Relaxed structures from a DFT study of the reaction GaH(g) + H* → GaH2* (insertion in a surface bond) at a surface Ga atom on H-covered GaN(0001)

They can include metastable forms and reference structures, such as a clean host or a free molecule. Learned potentials proposed many of the starting structures, and made any amorphous part.

A slab (B3F9Ga49H19N48), relaxed in r2SCAN+rVV10 with the first 45 atoms held:
128
Lattice="11.0051 0 0 -5.5026 9.5307 0 0 0 27.5" pbc="T T F"
F 3.091 1.156 6
F 8.459 2.099 6
F -0.544 3.099 6
F -2.412 4.332 6
F 2.956 5.276 6
F 4.958 6.276 6
F 3.091 7.509 6
F -2.546 8.453 6
F -0.544 9.453 6
B 3.668 0 6.457
B -1.834 3.177 6.457
B 3.668 6.354 6.457
H 9.171 0 6.987
H 0.917 1.588 6.987
H 6.42 1.588 6.987
H 3.668 3.177 6.987
H 0.917 4.765 6.987
H 6.42 4.765 6.987
H -1.834 6.354 6.987
H -4.585 7.942 6.987
H 0.917 7.942 6.987
N 3.668 0 7.997
N 9.171 0 7.997
N 0.917 1.588 7.997
N 6.42 1.588 7.997
N -1.834 3.177 7.997
N 3.668 3.177 7.997
N 0.917 4.765 7.997
N 6.42 4.765 7.997
N -1.834 6.354 7.997
N 3.668 6.354 7.997
N -4.585 7.942 7.997
N 0.917 7.942 7.997
Ga 1.834 0 8.635
Ga 7.337 0 8.635
Ga -0.917 1.588 8.635
Ga 4.586 1.588 8.635
Ga 1.834 3.177 8.635
Ga 7.337 3.177 8.635
Ga -0.917 4.765 8.635
Ga 4.585 4.765 8.635
Ga -3.668 6.354 8.635
Ga 1.834 6.354 8.635
Ga -0.917 7.942 8.635
Ga 4.585 7.942 8.635
N 1.83 -0.001 10.584
N 4.59 1.588 10.58
N 10.089 1.583 10.583
N 1.829 3.178 10.565
N 7.335 3.172 10.58
N -0.915 4.769 10.584
N 4.589 4.761 10.575
N -3.667 6.359 10.565
N 1.823 6.355 10.571
N -0.913 7.939 10.584
N 4.589 7.952 10.571
N 1.835 9.529 10.57
Ga 0.916 1.589 11.227
Ga 6.422 1.584 11.228
Ga -1.832 3.176 11.228
Ga 3.664 3.173 11.214
Ga 0.921 4.771 11.232
Ga 6.426 4.767 11.214
Ga -1.834 6.355 11.227
Ga 3.663 6.364 11.203
Ga 0.921 7.94 11.238
Ga 6.413 7.942 11.233
Ga -1.834 9.528 11.228
Ga 3.668 9.527 11.237
N 3.654 3.169 13.145
N 6.433 4.774 13.145
N 3.66 6.369 13.136
N 0.918 1.593 13.166
N 6.422 1.584 13.173
N -1.832 3.176 13.2
N 0.928 4.77 13.17
N -1.838 6.356 13.166
N 0.928 7.942 13.175
N 6.41 7.935 13.17
N -1.834 9.528 13.2
N 3.663 9.521 13.175
Ga 4.578 4.778 13.734
Ga 4.596 1.615 13.797
Ga 10.1 1.554 13.811
Ga 1.829 3.181 13.839
Ga 7.309 3.181 13.797
Ga -0.895 4.793 13.806
Ga -3.669 6.361 13.839
Ga -0.893 7.915 13.811
Ga -3.704 9.525 13.806
Ga 1.849 6.357 13.851
Ga 4.575 7.931 13.851
Ga 1.837 9.526 13.863
N 4.59 4.757 15.621
N 7.333 0.006 15.778
N -0.9 1.568 15.775
N 4.592 1.608 15.788
N 1.835 3.18 15.768
N 7.316 3.181 15.788
N -0.901 4.79 15.769
N 1.842 6.357 15.779
N 7.334 6.355 15.768
N -0.908 7.917 15.775
N 4.579 7.937 15.779
N -3.698 9.529 15.769
Ga -1.821 3.179 16.044
Ga -1.842 9.52 16.044
Ga 3.669 3.231 16.352
Ga 6.372 4.792 16.352
Ga 3.682 6.331 16.449
Ga 0.933 1.609 16.524
Ga 6.438 1.557 16.536
Ga 0.943 4.777 16.514
Ga -1.859 6.35 16.524
Ga 0.945 7.943 16.522
Ga 6.396 7.926 16.514
Ga 3.654 9.507 16.522
H 3.803 3.544 17.984
H 6.035 4.833 17.984
H 9.176 0.013 18.073
H 0.956 1.596 18.074
H 6.395 1.632 18.084
H 0.935 4.746 18.068
H -1.861 6.324 18.074
H 0.903 7.945 18.073
H 6.428 7.917 18.068
Ga 4.29 5.278 18.573
H 4.472 4.964 20.077

A slab (B3F9Ga49H19N48), relaxed in r2SCAN+rVV10 with the first 45 atoms held:
128
Lattice="11.0051 0 0 -5.5026 9.5307 0 0 0 27.5" pbc="T T F"
F 3.091 1.156 6
F 8.459 2.099 6
F -0.544 3.099 6
F -2.412 4.332 6
F 2.956 5.276 6
F 4.958 6.276 6
F 3.091 7.509 6
F -2.546 8.453 6
F -0.544 9.453 6
B 3.668 0 6.457
B -1.834 3.177 6.457
B 3.668 6.354 6.457
H 9.171 0 6.987
H 0.917 1.588 6.987
H 6.42 1.588 6.987
H 3.668 3.177 6.987
H 0.917 4.765 6.987
H 6.42 4.765 6.987
H -1.834 6.354 6.987
H -4.585 7.942 6.987
H 0.917 7.942 6.987
N 3.668 0 7.997
N 9.171 0 7.997
N 0.917 1.588 7.997
N 6.42 1.588 7.997
N -1.834 3.177 7.997
N 3.668 3.177 7.997
N 0.917 4.765 7.997
N 6.42 4.765 7.997
N -1.834 6.354 7.997
N 3.668 6.354 7.997
N -4.585 7.942 7.997
N 0.917 7.942 7.997
Ga 1.834 0 8.635
Ga 7.337 0 8.635
Ga -0.917 1.588 8.635
Ga 4.586 1.588 8.635
Ga 1.834 3.177 8.635
Ga 7.337 3.177 8.635
Ga -0.917 4.765 8.635
Ga 4.585 4.765 8.635
Ga -3.668 6.354 8.635
Ga 1.834 6.354 8.635
Ga -0.917 7.942 8.635
Ga 4.585 7.942 8.635
N -0.914 1.585 10.582
N 4.588 1.593 10.576
N 1.832 3.176 10.565
N 7.334 3.179 10.581
N -0.916 4.77 10.582
N 4.589 4.764 10.581
N -3.667 6.355 10.568
N 1.83 6.354 10.582
N -0.914 7.934 10.573
N 4.589 7.946 10.582
N -3.677 9.529 10.573
N 1.834 9.528 10.565
Ga 9.17 0 11.225
Ga 0.921 1.584 11.231
Ga 6.421 1.587 11.22
Ga -1.832 3.178 11.226
Ga 3.666 3.178 11.22
Ga 0.917 4.764 11.225
Ga 6.422 4.769 11.226
Ga -1.834 6.358 11.234
Ga 3.668 6.356 11.226
Ga -4.582 7.944 11.234
Ga 0.912 7.943 11.231
Ga -1.838 9.524 11.21
N -1.841 9.52 13.148
N 9.166 -0.001 13.164
N 0.927 1.586 13.168
N 6.426 1.581 13.154
N -1.832 3.178 13.196
N 3.659 3.178 13.154
N 0.919 4.761 13.164
N 6.423 4.772 13.168
N -1.84 6.362 13.171
N 3.668 6.356 13.196
N -4.576 7.941 13.171
N 0.91 7.95 13.168
Ga -0.895 1.561 13.803
Ga 4.579 1.577 13.77
Ga 1.831 3.174 13.841
Ga 7.308 3.174 13.795
Ga 4.597 4.739 13.794
Ga -0.904 4.799 13.807
Ga 1.8 6.359 13.803
Ga -0.923 7.948 13.842
Ga 4.608 7.97 13.807
Ga -3.661 9.528 13.842
Ga 1.833 9.526 13.841
Ga -3.666 6.358 13.859
N 4.587 1.59 15.678
N 7.335 0 15.766
N -0.901 1.566 15.767
N 1.835 3.176 15.766
N 7.317 3.176 15.775
N 4.595 4.748 15.775
N -0.9 4.786 15.77
N 7.334 6.35 15.775
N 1.806 6.356 15.767
N -0.918 7.94 15.771
N 4.595 7.968 15.77
N -3.67 9.529 15.771
Ga -1.823 3.177 16.036
Ga 3.663 6.364 16.036
Ga 3.674 0.011 16.382
Ga 6.389 1.566 16.394
Ga 3.664 3.139 16.394
Ga 9.146 0.004 16.519
Ga 0.941 1.583 16.512
Ga 0.933 4.746 16.519
Ga 6.436 4.794 16.522
Ga -1.848 6.373 16.518
Ga -4.562 7.94 16.518
Ga 0.901 7.96 16.512
H 3.799 0.227 18
H 6.167 1.59 18.008
H 3.796 2.959 18.008
H 9.151 0.026 18.07
H 0.936 1.606 18.066
H 6.388 4.711 18.074
H 0.95 4.761 18.07
H -1.829 6.339 18.069
H 6.404 7.939 18.069
H 0.923 7.967 18.066
Ga 4.569 1.561 19.228
